Relaxed point defects in Cd5Te4Se (I-4)

Each is one defect in a periodic cell, named by the atoms that it adds and removes. Nearby atoms may have rearranged, and its site needn't be the most stable one. Unless it was free, the lattice is the bulk crystal's, which may come from another functional.

One Se vacancy (Cd25Se4Te20, charge +2), relaxed in r2SCAN+rVV10:
49
Lattice="0 10.1646 0 -10.1646 0 0 -5.0823 5.0823 16.0889" pbc="T T T"
Te -4.086 2.09 0.055
Te -6.081 8.077 0.055
Cd -5.077 10.163 1.598
Cd -3.14 4.156 1.714
Cd -7.022 6.009 1.712
Cd -8.936 2.477 1.972
Cd -1.221 7.688 1.977
Se -5.083 5.08 3.239
Te -1.1 3.036 3.285
Te -9.06 7.123 3.291
Te -3.072 9.194 3.296
Te -7.089 11.13 3.293
Cd -6.008 3.122 4.787
Cd -4.156 7.038 4.786
Cd -10.166 5.079 4.92
Cd -8.233 9.202 5.02
Cd -1.927 11.127 5.022
Te -8.08 4.036 6.442
Te -2.086 6.122 6.441
Te -4.047 2.063 6.462
Te -6.117 8.1 6.46
Se -10.163 10.163 6.497
Cd -11.13 8.182 7.97
Cd -5.078 10.162 8.042
Cd -9.194 12.142 7.974
Cd -3.104 4.112 8.118
Cd -7.057 6.048 8.114
Se -5.082 5.082 9.595
Te -9.118 7.166 9.643
Te -13.176 9.134 9.626
Te -7.142 11.196 9.626
Te -11.208 13.16 9.647
Cd -4.123 7.02 11.064
Cd -6.039 13.311 11.067
Cd -10.158 5.08 11.162
Cd -8.206 9.237 11.301
Cd -12.122 11.094 11.308
Te -12.203 6.196 12.787
Te -6.049 8.156 12.796
Se -10.161 10.167 12.849
Te -4.112 12.181 12.803
Te -8.12 14.139 12.799
Cd -7.553 6.299 14.112
Cd -12.769 14.043 14.11
Cd -11.083 8.226 14.375
Cd -9.244 12.11 14.378
Cd -5.084 10.168 14.491
Te -13.153 9.175 16.028
Te -7.18 11.157 16.033

One Te vacancy (Cd25Se5Te19, charge +2), relaxed in r2SCAN+rVV10:
49
Lattice="0 10.1646 0 -10.1646 0 0 -5.0823 5.0823 16.0889" pbc="T T T"
Te -4.118 2.073 0.039
Te -2.05 6.092 0.031
Cd -0.996 8.231 1.508
Cd -5.083 10.095 1.589
Cd -3.137 4.111 1.686
Cd -9.44 1.521 1.907
Cd -6.807 6.503 2.109
Te -7.094 1.02 3.228
Te -9.208 7.166 3.243
Te -3.016 9.147 3.223
Te -1.072 3.07 3.267
Se -5.032 5.053 3.276
Cd -6.075 3.135 4.81
Cd -4.065 7.049 4.79
Cd -10.129 5.082 4.909
Cd -8.205 9.205 4.966
Cd -1.986 11.136 4.958
Te -4.073 2.07 6.444
Te -6.101 8.088 6.428
Se -10.173 10.176 6.43
Te -8.092 4.055 6.482
Te -2.052 6.095 6.457
Cd -11.116 8.207 7.934
Cd -5.097 10.165 8.022
Cd -9.203 12.106 7.964
Cd -3.128 4.107 8.13
Cd -7.039 6.069 8.144
Se -5.075 5.096 9.63
Te -9.16 7.138 9.647
Te -13.177 9.15 9.602
Te -7.131 11.207 9.64
Te -11.191 13.18 9.634
Cd -4.092 7.063 11.079
Cd -6.046 13.323 11.126
Cd -10.177 5.061 11.233
Cd -8.18 9.196 11.262
Cd -12.119 11.112 11.267
Te -6.116 8.014 12.829
Se -10.123 10.227 12.806
Te -14.168 12.288 12.822
Te -8.091 4.067 12.851
Te -12.286 6.083 12.856
Cd -10.702 8.012 13.982
Cd -5.514 10.376 14.047
Cd -9.128 12.129 14.373
Cd -7.121 6.05 14.583
Cd -13.295 14.282 14.606
Se -5.123 5.081 16.048
Te -11.183 13.129 16.034

One Te vacancy (Cd25Se5Te19, charge -2), relaxed in r2SCAN+rVV10:
49
Lattice="0 10.1646 0 -10.1646 0 0 -5.0823 5.0823 16.0889" pbc="T T T"
Se -10.134 0.014 0.005
Te -6.111 8.129 0.015
Cd -9.342 2.548 0.855
Cd -6.848 5.513 1.048
Cd -0.901 8.162 1.487
Cd -5.108 10.232 1.624
Cd -3.109 4.097 1.759
Te -7.348 1.206 2.936
Te -8.91 7 2.943
Te -11.102 3.009 3.199
Se -5.134 5.081 3.192
Te -2.993 9.133 3.196
Cd -6.097 3.063 4.644
Cd -8.198 9.216 4.61
Cd -10.108 5.167 4.707
Cd -4.145 7.026 4.7
Cd -1.918 11.144 4.882
Te -4.077 2.052 6.402
Te -8.099 4.073 6.432
Te -2.043 6.108 6.394
Te -6.178 8.115 6.371
Se -10.084 10.154 6.37
Cd -11.119 8.236 7.917
Cd -5.1 10.136 8.032
Cd -9.224 12.147 7.972
Cd -3.118 4.107 8.114
Cd -7.016 6.041 8.165
Se -5.052 5.04 9.713
Te -9.16 7.148 9.661
Te -13.172 9.141 9.654
Te -7.159 11.186 9.672
Te -11.216 13.216 9.739
Cd -4.044 7.005 11.262
Cd -5.953 13.187 11.302
Cd -10.278 5.202 11.414
Cd -8.257 9.207 11.413
Cd -12.197 11.157 11.46
Te -8.108 14.215 12.834
Te -6.112 8.101 12.852
Se -10.228 10.129 12.93
Te -12.205 6.353 13.141
Te -14.302 11.974 13.142
Cd -9.222 12.128 14.39
Cd -13.3 14.266 14.506
Cd -7.017 6.016 14.567
Cd -11.393 8.793 15.102
Cd -4.896 9.564 15.078
Te -9.132 7.168 16.063
Te -7.146 11.151 16.068

One interstitial Se atom (Cd25Se6Te20, charge -2), relaxed in r2SCAN+rVV10:
51
Lattice="0 10.1646 0 -10.1646 0 0 -5.0823 5.0823 16.0889" pbc="T T T"
Se -10.162 10.156 0.004
Cd -9.221 1.985 1.513
Cd -0.939 8.167 1.521
Cd -3.135 4.105 1.599
Cd -7.022 6.054 1.593
Cd -5.08 10.162 1.644
Se -5.076 5.087 2.982
Te -7.12 1.152 3.166
Te -1.086 2.983 3.169
Te -9.067 7.172 3.169
Te -3.039 9.014 3.169
Cd -10.156 5.076 4.741
Cd -8.246 9.348 4.824
Cd -1.905 10.977 4.829
Cd -5.943 3.149 4.859
Cd -4.213 7.026 4.866
Te -8.349 3.872 6.426
Se -5.081 5.087 6.396
Te -11.969 6.292 6.414
Se -10.16 10.16 6.45
Te -3.89 11.929 6.45
Te -6.262 8.415 6.456
Cd -3.171 4.185 7.956
Cd -6.983 5.993 7.96
Cd -10.941 8.221 8.043
Cd -9.386 12.104 8.042
Cd -5.075 10.173 8.213
Te -8.984 7.103 9.704
Te -13.117 9.063 9.716
Te -7.209 11.268 9.716
Te -11.345 13.227 9.702
Se -5.076 5.084 9.838
Cd -10.165 5.082 11.228
Cd -4.101 7.009 11.257
Cd -6.063 13.327 11.253
Cd -8.182 9.219 11.354
Cd -12.149 11.117 11.356
Te -12.182 6.109 12.908
Te -6.111 8.106 12.903
Se -10.165 10.166 12.873
Te -14.223 12.224 12.904
Te -8.143 14.225 12.908
Cd -11.101 8.213 14.402
Cd -9.209 12.114 14.399
Cd -5.077 10.161 14.466
Cd -7.022 6.03 14.561
Cd -13.295 14.297 14.559
Te -13.194 9.127 16.039
Te -7.128 11.193 16.041
Te -9.13 7.096 16.058
Te -11.187 13.226 16.051

One interstitial Se atom (Cd25Se6Te20, charge -1, atomic moments summing to 0.7 μB), relaxed in r2SCAN+rVV10:
51
Lattice="0 10.1646 0 -10.1646 0 0 -5.0823 5.0823 16.0889" pbc="T T T"
Cd -9.21 1.956 1.522
Cd -0.948 8.198 1.524
Cd -3.123 4.091 1.567
Cd -7.031 6.062 1.568
Cd -5.081 10.161 1.635
Se -5.075 5.079 2.967
Te -7.14 1.072 3.201
Te -1.076 3.001 3.155
Te -9.077 7.157 3.155
Te -3.017 9.093 3.199
Cd -6.078 3.208 4.743
Cd -10.154 5.078 4.72
Cd -4.071 6.955 4.741
Cd -8.213 9.233 4.871
Cd -1.94 11.092 4.872
Te -8.359 3.883 6.432
Se -5.083 5.09 6.412
Te -11.956 6.278 6.425
Te -6.149 8.225 6.449
Se -10.161 10.16 6.415
Te -3.999 12.115 6.45
Cd -10.961 8.254 8.04
Cd -9.37 12.073 8.036
Cd -3.129 4.288 8.086
Cd -7.033 5.891 8.091
Cd -5.077 10.172 8.151
Te -9.02 7.123 9.708
Te -13.133 9.103 9.683
Te -7.194 11.232 9.677
Te -11.309 13.21 9.702
Se -5.08 5.086 9.878
Cd -10.165 5.082 11.243
Cd -4.104 7.062 11.26
Cd -6.06 13.274 11.254
Cd -8.177 9.221 11.37
Cd -12.152 11.121 11.372
Te -12.194 6.117 12.89
Te -6.112 8.119 12.916
Se -10.165 10.167 12.87
Te -14.223 12.215 12.916
Te -8.132 14.216 12.888
Cd -11.106 8.212 14.394
Cd -9.206 12.116 14.391
Cd -5.075 10.162 14.499
Cd -7.022 6.024 14.551
Cd -13.293 14.303 14.552
Te -9.136 7.088 16.047
Te -11.183 13.23 16.046
Te -13.188 9.105 16.059
Te -7.134 11.214 16.057
Se -15.243 15.241 16.086

One interstitial Te atom (Cd25Se5Te21, charge -2), loosely relaxed in r2SCAN+rVV10:
51
Lattice="0 10.1646 0 -10.1646 0 0 -5.0823 5.0823 16.0889" pbc="T T T"
Te -4.009 1.982 0.001
Te -2.14 6.097 0.004
Cd -9.141 1.935 1.441
Cd -0.911 8.196 1.401
Cd -5.134 10.085 1.546
Cd -3.234 4.094 1.679
Cd -7.052 6.04 1.721
Te -1.137 2.804 2.976
Te -3.097 8.844 3.024
Se -5.171 4.969 3.236
Te -9.241 7.042 3.166
Te -7.189 11.059 3.161
Cd -10.511 4.905 4.607
Cd -1.892 10.763 4.629
Cd -6.118 2.962 4.842
Cd -4.213 6.918 4.786
Cd -8.194 9.025 4.879
Te -8.424 4.063 6.092
Te -3.79 12.033 6.068
Se -10.14 10.058 6.32
Te -2.162 6.027 6.457
Te -6.131 8.031 6.486
Cd -9.153 12.11 7.766
Cd -11.138 8.154 7.867
Cd -5.139 10.33 7.858
Te -5.782 3.616 8.127
Cd -6.609 6.205 8.621
Cd -3.233 4.525 8.654
Te -11.14 3.095 9.542
Te -13.089 9.422 9.506
Te -9.153 7.037 9.558
Te -7.317 10.961 9.639
Se -4.726 5.794 10.525
Cd -5.979 13.426 10.905
Cd -10.12 5.052 11.245
Cd -8.327 9.043 11.309
Cd -12.045 11.308 11.306
Cd -3.733 7.841 11.637
Te -8.001 4.042 12.792
Te -4.096 12.277 12.759
Se -10.181 10.201 12.856
Te -12.013 6.206 12.987
Te -6.176 8.297 13.007
Cd -9.168 12.169 14.318
Cd -13.278 14.314 14.422
Cd -6.986 6.06 14.474
Cd -11.002 8.306 14.497
Cd -5.08 10.334 14.533
Se -15.211 5.072 15.993
Te -11.243 13.118 15.996
Te -13.177 9.167 16.057

One interstitial Te atom (Cd25Se5Te21, charge -1, atomic moments summing to 0.6 μB), loosely relaxed in r2SCAN+rVV10:
51
Lattice="0 10.1646 0 -10.1646 0 0 -5.0823 5.0823 16.0889" pbc="T T T"
Te -4.051 2.039 0.01
Cd -9.304 1.988 1.416
Cd -0.954 8.18 1.417
Cd -5.128 10.145 1.599
Cd -3.213 4.12 1.688
Cd -7.037 6.076 1.687
Te -1.087 3.043 3.147
Te -2.984 9.068 3.081
Te -7.316 11.131 3.067
Se -5.124 5.089 3.242
Te -9.173 7.15 3.161
Cd -6.205 3.091 4.638
Cd -4.2 7.122 4.732
Cd -10.311 5.135 4.757
Cd -1.765 11.059 4.8
Cd -8.163 9.138 4.892
Te -4.377 11.308 5.641
Te -8.303 4.046 6.291
Te -2.101 6.249 6.407
Se -10.094 10.147 6.422
Te -6.229 7.885 6.5
Te -5.062 3.097 7.935
Cd -9.141 12.107 7.947
Cd -11.049 8.224 8
Cd -5.259 10.043 8.12
Cd -6.788 5.663 8.155
Cd -2.936 4.666 8.546
Te -9.026 7.038 9.542
Te -13.087 9.386 9.587
Te -11.066 3.125 9.666
Te -7.329 11.032 9.806
Se -4.929 5.677 10.116
Cd -5.881 13.382 10.847
Cd -10.055 5.157 11.313
Cd -8.377 9.035 11.39
Cd -12.091 11.324 11.368
Cd -3.921 7.616 11.5
Te -4.104 12.313 12.818
Te -7.956 14.19 12.771
Te -12.131 6.181 12.927
Se -10.231 10.193 12.901
Te -6.193 8.238 13.006
Cd -9.177 12.191 14.306
Cd -7.061 6.031 14.506
Cd -11.111 8.266 14.48
Cd -5.105 10.308 14.505
Cd -13.292 14.33 14.517
Se -5.112 5.079 16.017
Te -11.202 13.177 16.025
Te -13.222 9.193 16.081
Te -7.231 11.187 16.078

Cd in place of one Se atom (Cd26Se4Te20, charge +4), relaxed in r2SCAN+rVV10:
50
Lattice="0 10.1646 0 -10.1646 0 0 -5.0823 5.0823 16.0889" pbc="T T T"
Cd -3.169 4.295 1.625
Cd -7.027 6.005 1.637
Cd -5.271 10.112 1.559
Cd -2.263 1.146 1.792
Cd -8.89 2.492 1.959
Cd -1.24 7.622 1.975
Se -5.114 5.046 3.178
Te -9.037 7.141 3.213
Te -1.065 3.135 3.326
Te -3.103 9.155 3.341
Te -7.122 11.122 3.329
Cd -5.968 3.094 4.761
Cd -4.251 6.807 4.902
Cd -8.21 9.143 5.02
Cd -9.951 5.303 5.101
Cd -1.882 11.134 5.184
Te -2.053 6.113 6.422
Te -4.037 2.076 6.462
Te -7.996 3.977 6.461
Te -6.081 8.112 6.461
Se -10.104 10.108 6.508
Cd -11.128 8.173 8.007
Cd -9.162 12.094 7.987
Cd -3.057 4.102 8.132
Cd -7.002 6.032 8.116
Cd -5.026 10.164 8.061
Se -5.037 5.069 9.573
Te -9.076 7.149 9.599
Te -13.157 9.12 9.639
Te -7.099 11.18 9.609
Te -11.159 13.15 9.613
Cd -5.979 13.288 11.028
Cd -10.071 5.052 11.109
Cd -4.109 7.001 11.051
Cd -8.127 9.191 11.248
Cd -12.078 11.103 11.269
Te -12.159 6.118 12.71
Te -6.01 8.139 12.799
Se -10.079 10.185 12.772
Te -4.073 12.154 12.764
Te -8.06 14.115 12.756
Cd -7.533 6.272 14.033
Cd -11.244 8.305 14.094
Cd -12.784 14.025 14.091
Cd -9.196 12.113 14.312
Cd -5.016 10.152 14.441
Te -13.11 9.132 15.998
Te -7.119 11.177 15.961
Te -9.253 7.177 16.065
Te -11.131 13.105 16.073

Cd in place of one Se atom (Cd26Se4Te20, charge -2), relaxed in r2SCAN+rVV10:
50
Lattice="0 10.1646 0 -10.1646 0 0 -5.0823 5.0823 16.0889" pbc="T T T"
Te -4.44 2.104 -0.001
Te -8.247 4.15 0.018
Te -2.116 6.113 0.145
Te -6.016 7.99 0.082
Cd -8.55 1.448 0.922
Cd -3.043 3.923 1.633
Cd -10.692 8.111 1.681
Cd -4.997 10.057 1.707
Cd -6.947 5.934 1.76
Te -10.971 2.757 2.93
Te -2.893 9.016 3.239
Se -4.964 4.984 3.252
Te -7.092 11.111 3.326
Te -8.956 6.89 3.501
Cd -4.152 7.044 4.734
Cd -6.061 3.118 4.769
Cd -10.273 4.76 4.764
Cd -1.943 11.156 4.793
Cd -8.207 9.144 5.013
Te -4.023 2.057 6.417
Te -2.06 6.059 6.401
Se -10.207 10.169 6.443
Te -8.129 4.011 6.478
Te -6.064 8.103 6.54
Cd -11.225 8.218 7.935
Cd -9.229 12.092 7.998
Cd -3.233 4.162 8.115
Cd -5.07 10.22 8.099
Cd -7.114 6.051 8.15
Te -9.205 7.219 9.626
Te -11.313 13.155 9.597
Se -5.144 5.13 9.684
Te -13.187 9.226 9.743
Te -7.116 11.326 9.686
Cd -10.323 5.112 11.132
Cd -4.244 7.129 11.214
Cd -8.321 9.342 11.278
Cd -6.062 13.401 11.348
Cd -12.307 11.316 11.512
Te -8.289 4.17 12.781
Te -12.294 6.179 12.8
Te -6.24 8.314 12.806
Se -10.234 10.302 12.852
Te -14.226 12.578 13.167
Cd -11.352 8.383 14.302
Cd -9.094 12.173 14.409
Cd -7.313 6.301 14.521
Cd -5.203 10.341 14.487
Cd -13.105 14.742 15.078
Cd -5.627 15.135 15.99

Cd in place of one Se atom (Cd26Se4Te20, charge -4), loosely relaxed in r2SCAN+rVV10:
50
Lattice="0 10.1646 0 -10.1646 0 0 -5.0823 5.0823 16.0889" pbc="T T T"
Te -1.91 6.254 0.086
Te -8.192 3.954 0.167
Cd -0.593 9.15 0.932
Cd -3.108 4.183 1.562
Cd -5.047 10.173 1.628
Cd -7.064 6.084 1.674
Cd -9.521 1.396 1.822
Te -9.229 7.273 3.092
Te -2.861 9.113 3.08
Se -5.064 5.106 3.209
Te -7.042 1.056 3.341
Te -1.092 3.181 3.325
Cd -4.108 7.157 4.62
Cd -5.953 3.176 4.783
Cd -10.079 5.262 4.801
Cd -2.034 11.149 4.798
Cd -8.169 9.138 4.868
Se -10.19 10.172 6.348
Te -8.075 4.1 6.444
Te -2.109 6.133 6.412
Te -4.02 2.059 6.523
Te -6.081 8.078 6.462
Cd -11.155 8.234 7.884
Cd -9.222 12.117 7.859
Cd -5.085 10.138 8.094
Cd -3.119 4.168 8.168
Cd -7.007 6.044 8.195
Te -9.143 7.227 9.596
Te -7.179 11.243 9.602
Te -11.164 13.2 9.617
Se -5.058 5.104 9.727
Te -13.183 9.07 9.673
Cd -10.266 5.223 11.228
Cd -12.098 11.136 11.31
Cd -6.029 13.281 11.252
Cd -4.141 7.068 11.382
Cd -8.149 9.259 11.373
Te -8.239 14.149 12.726
Te -4.072 12.028 12.829
Se -10.217 10.092 12.856
Te -12.317 5.928 12.988
Te -6.309 7.917 12.957
Cd -11.331 8.173 14.416
Cd -9.021 11.954 14.369
Cd -5.155 9.97 14.533
Cd -7.146 5.496 14.954
Cd -14.582 5.985 15.173
Cd -13.737 13.474 15.34
Te -9.244 7.198 16.056
Te -10.96 13.103 16.073

Cd in place of one Se atom (Cd26Se4Te20, charge +3, atomic moments summing to 0.5 μB), relaxed in r2SCAN+rVV10:
50
Lattice="0 10.1646 0 -10.1646 0 0 -5.0823 5.0823 16.0889" pbc="T T T"
Te -6.043 8.045 0.036
Te -4.114 2.107 0.068
Cd -1.57 0.802 1.235
Cd -5.21 10.169 1.61
Cd -3.165 4.249 1.705
Cd -7.069 6.013 1.677
Cd -9.069 2.256 1.771
Cd -1.158 7.88 1.801
Se -5.126 5.097 3.212
Te -9.103 7.158 3.224
Te -1.13 3.051 3.295
Te -3.092 9.242 3.289
Te -7.182 11.156 3.292
Cd -6.02 3.127 4.75
Cd -4.163 6.963 4.798
Cd -10.079 5.155 4.937
Cd -8.226 9.167 5.002
Cd -1.939 11.145 5.121
Te -8.061 4.022 6.439
Te -2.068 6.1 6.411
Te -6.085 8.115 6.433
Te -4.085 2.083 6.469
Se -10.142 10.139 6.493
Cd -11.122 8.165 7.974
Cd -9.17 12.112 7.981
Cd -3.084 4.107 8.137
Cd -7.01 6.041 8.1
Cd -5.066 10.16 8.065
Se -5.06 5.081 9.602
Te -9.081 7.162 9.611
Te -13.167 9.112 9.625
Te -7.125 11.183 9.648
Te -11.167 13.165 9.64
Cd -4.134 7.025 11.091
Cd -6.023 13.309 11.077
Cd -10.099 5.085 11.152
Cd -8.18 9.198 11.308
Cd -12.101 11.092 11.28
Te -12.181 6.153 12.758
Te -6.053 8.124 12.849
Se -10.132 10.174 12.829
Te -4.083 12.17 12.788
Te -8.08 14.166 12.825
Cd -12.765 14.029 14.124
Cd -7.338 6.186 14.284
Cd -11.13 8.236 14.26
Cd -9.186 12.101 14.352
Cd -5.022 10.152 14.467
Te -13.127 9.112 16.039
Te -7.121 11.169 16.017

Cd in place of one Se atom (Cd26Se4Te20, charge -3, atomic moments summing to 0.5 μB), relaxed in r2SCAN+rVV10:
50
Lattice="0 10.1646 0 -10.1646 0 0 -5.0823 5.0823 16.0889" pbc="T T T"
Te -4.185 2.126 0.003
Te -5.951 7.969 0.004
Te -1.866 6.337 0.126
Te -8.241 3.849 0.171
Cd -10.281 8.943 1.236
Cd -3.069 4.235 1.545
Cd -5.003 10.092 1.632
Cd -7.038 5.95 1.666
Cd -9.528 1.473 1.906
Te -2.76 9.086 3.013
Se -5.023 5.082 3.209
Te -9.088 7.151 3.226
Te -7.009 11.188 3.312
Te -1.136 3.171 3.353
Cd -4.066 7.164 4.576
Cd -5.941 3.146 4.764
Cd -2.024 11.093 4.813
Cd -10.151 5.191 4.886
Cd -8.126 9.161 4.922
Te -8.055 4.092 6.422
Te -2.136 6.146 6.441
Se -10.174 10.161 6.362
Te -6.031 8.067 6.461
Te -4.012 12.199 6.512
Cd -9.245 12.151 7.848
Cd -11.134 8.229 7.908
Cd -5.075 10.135 8.099
Cd -3.134 4.142 8.164
Cd -7.029 6.057 8.179
Te -9.195 7.133 9.641
Te -7.193 11.276 9.56
Te -11.18 13.19 9.633
Se -5.082 5.089 9.712
Te -13.171 9.051 9.675
Cd -8.324 9.316 11.226
Cd -6.086 13.301 11.238
Cd -10.348 5.155 11.332
Cd -4.121 7.014 11.34
Cd -12.09 11.1 11.303
Te -6.28 8.212 12.718
Te -4.097 12.015 12.768
Te -8.24 14.181 12.81
Se -10.225 10.108 12.906
Te -12.412 5.878 13.09
Cd -11.342 8.156 14.406
Cd -9.029 11.969 14.441
Cd -7.229 6.099 14.48
Cd -5.144 10.037 14.572
Cd -13.677 13.56 15.083
Cd -14.898 5.863 15.333

Cd in place of one Te atom (Cd26Se5Te19, charge +2), relaxed in r2SCAN+rVV10:
50
Lattice="0 10.1646 0 -10.1646 0 0 -5.0823 5.0823 16.0889" pbc="T T T"
Te -4.088 2.039 0.04
Te -2.061 6.102 0.047
Cd -7.166 3.52 0.733
Cd -0.967 8.234 1.521
Cd -5.078 10.063 1.617
Cd -3.118 4.097 1.706
Cd -9.367 1.706 1.779
Cd -6.922 6.244 1.893
Te -9.167 7.139 3.213
Te -2.993 9.145 3.229
Te -7.101 11.172 3.241
Te -1.044 3.07 3.275
Se -5.037 5.051 3.269
Cd -6.049 3.127 4.825
Cd -4.073 7.06 4.779
Cd -10.127 5.104 4.905
Cd -8.217 9.154 4.97
Cd -1.959 11.131 4.953
Te -6.092 8.089 6.435
Se -10.157 10.174 6.436
Te -4.047 2.059 6.453
Te -8.088 4.054 6.476
Te -2.059 6.096 6.453
Cd -11.124 8.209 7.935
Cd -5.096 10.166 8.04
Cd -9.196 12.114 7.977
Cd -3.119 4.105 8.141
Cd -7.035 6.063 8.149
Se -5.069 5.096 9.64
Te -9.16 7.139 9.645
Te -13.171 9.152 9.62
Te -7.138 11.196 9.66
Te -11.183 13.189 9.657
Cd -4.08 7.057 11.099
Cd -6.041 13.318 11.132
Cd -10.172 5.083 11.256
Cd -8.198 9.18 11.29
Cd -12.109 11.116 11.29
Te -6.107 8.03 12.839
Se -10.133 10.213 12.839
Te -14.17 12.283 12.837
Te -12.274 6.098 12.887
Te -8.092 14.222 12.857
Cd -10.873 8.108 14.132
Cd -5.485 10.368 14.103
Cd -9.148 12.135 14.387
Cd -7.072 6.03 14.552
Cd -13.298 14.285 14.605
Te -11.195 13.127 16.046
Se -5.102 5.1 16.072

Cd in place of one Te atom (Cd26Se5Te19, charge +4), relaxed in r2SCAN+rVV10:
50
Lattice="0 10.1646 0 -10.1646 0 0 -5.0823 5.0823 16.0889" pbc="T T T"
Cd -0.991 8.218 1.453
Cd -5.063 9.966 1.452
Cd -2.905 4.147 1.58
Cd -9.451 1.491 1.913
Cd -5.866 2.952 1.912
Cd -6.779 6.58 2.146
Te -3.012 9.173 3.139
Te -9.211 7.202 3.206
Te -11.193 3.068 3.28
Se -4.992 5.03 3.255
Te -7.099 11.066 3.284
Cd -10.155 5.148 4.868
Cd -4.007 7.253 4.887
Cd -2.028 11.141 4.907
Cd -6.076 3.164 5.07
Cd -8.417 9.003 5.208
Te -2.083 6.078 6.437
Te -6.134 8.097 6.439
Te -8.189 4.105 6.493
Se -10.291 10.217 6.473
Te -4.039 12.2 6.487
Cd -11.2 8.197 7.956
Cd -9.253 12.137 7.981
Cd -5.142 10.171 8.068
Cd -3.164 4.124 8.157
Cd -7.072 6.075 8.173
Te -11.225 3.052 9.625
Se -5.116 5.104 9.618
Te -9.206 7.157 9.613
Te -3.064 9.148 9.615
Te -7.18 11.241 9.616
Cd -4.138 7.058 11.068
Cd -6.097 13.341 11.105
Cd -10.235 5.107 11.2
Cd -8.238 9.223 11.198
Cd -12.166 11.145 11.218
Se -10.156 10.276 12.734
Te -8.167 4.076 12.808
Te -12.343 6.074 12.84
Te -6.173 8.062 12.772
Te -4.032 12.329 12.764
Cd -10.808 8.074 13.82
Cd -5.475 10.389 13.982
Cd -9.165 12.131 14.314
Cd -6.96 5.972 14.393
Cd -13.345 14.277 14.567
Se -5.127 5.094 16.047
Te -9.212 7.185 15.986
Te -7.126 11.232 16.019
Te -11.248 13.061 15.964

Cd in place of one Te atom (Cd26Se5Te19, charge -2), relaxed in r2SCAN+rVV10:
50
Lattice="0 10.1646 0 -10.1646 0 0 -5.0823 5.0823 16.0889" pbc="T T T"
Te -6.014 8.135 0.022
Cd -7.53 3.862 0.75
Cd -9.746 2.25 0.994
Cd -1.03 8.039 1.444
Cd -5.106 10.326 1.582
Cd -3.163 4.128 1.66
Cd -6.789 6.137 1.873
Te -7.331 1.197 3.007
Te -9.088 7.247 3.206
Te -3.012 9.184 3.156
Te -1.101 3.028 3.291
Se -4.852 5.173 3.453
Cd -6.057 3.109 4.628
Cd -10.112 5.14 4.746
Cd -8.15 9.362 4.824
Cd -3.979 7.188 4.889
Cd -1.95 11.112 4.94
Te -4.101 2.033 6.419
Te -8.073 4.071 6.399
Te -12.108 6.139 6.51
Te -6.122 8.158 6.453
Se -10.13 10.174 6.458
Cd -11.064 8.248 8.045
Cd -9.159 12.145 7.955
Cd -3.133 4.104 8.071
Cd -7.007 6.045 8.126
Cd -5.032 10.154 8.116
Se -5.077 4.995 9.645
Te -11.212 13.162 9.613
Te -9.089 7.118 9.704
Te -13.147 9.114 9.741
Te -7.102 11.247 9.668
Cd -4.084 6.911 11.208
Cd -10.175 5.022 11.282
Cd -8.131 9.228 11.34
Cd -5.897 13.232 11.346
Cd -12.147 11.214 11.435
Te -6.13 7.967 12.835
Se -10.062 10.259 12.792
Te -12.199 6.036 12.928
Te -8.109 14.142 12.87
Te -14.289 11.917 13.091
Cd -11.777 8.712 14.143
Cd -9.033 12.026 14.533
Cd -13.33 14.139 14.537
Cd -7.248 6.035 14.604
Cd -14.563 9.17 14.76
Te -9.397 7.328 15.955
Te -6.866 10.921 15.974
Se -5.224 15.106 16.006

Cd in place of one Te atom (Cd26Se5Te19, charge -4), relaxed in r2SCAN+rVV10:
50
Lattice="0 10.1646 0 -10.1646 0 0 -5.0823 5.0823 16.0889" pbc="T T T"
Te -6.085 8.157 0.07
Cd -9.657 2.417 0.719
Cd -7.017 3.393 0.984
Cd -7.595 6.047 1.388
Cd -1.118 8.113 1.444
Cd -5.143 10.367 1.554
Cd -3.223 4.169 1.653
Te -7.321 1.149 3.126
Te -1.079 3.012 3.181
Se -5.155 5.225 3.186
Te -3.095 9.201 3.195
Te -9.278 7.333 3.341
Cd -6.026 3.167 4.599
Cd -10.185 5.079 4.731
Cd -4.051 7.022 4.729
Cd -8.1 9.331 4.942
Cd -1.954 11.152 4.891
Te -4.1 2.077 6.422
Te -8.101 4.053 6.387
Te -12.183 6.102 6.491
Te -6.063 8.087 6.474
Se -10.176 10.185 6.468
Cd -11.111 8.23 8.006
Cd -9.172 12.132 7.966
Cd -3.152 4.11 8.136
Cd -7.027 6.016 8.117
Cd -5.068 10.174 8.087
Te -11.216 13.135 9.637
Se -5.115 5.02 9.669
Te -9.103 7.141 9.673
Te -13.169 9.129 9.704
Te -7.143 11.196 9.683
Cd -4.189 6.991 11.228
Cd -10.129 5.025 11.258
Cd -5.888 13.201 11.325
Cd -8.069 9.133 11.449
Cd -12.12 11.143 11.469
Te -12.217 6.028 12.799
Se -10.082 10.157 12.832
Te -8.088 14.144 12.862
Te -5.955 8.211 12.984
Te -14.269 11.932 13.068
Cd -11.648 8.461 14.349
Cd -6.938 6.027 14.501
Cd -9.172 12.053 14.524
Cd -13.257 14.154 14.484
Cd -14.066 9.811 15.315
Te -9.08 7.182 15.912
Te -7.012 11.033 15.972
Se -15.228 15.085 16.041
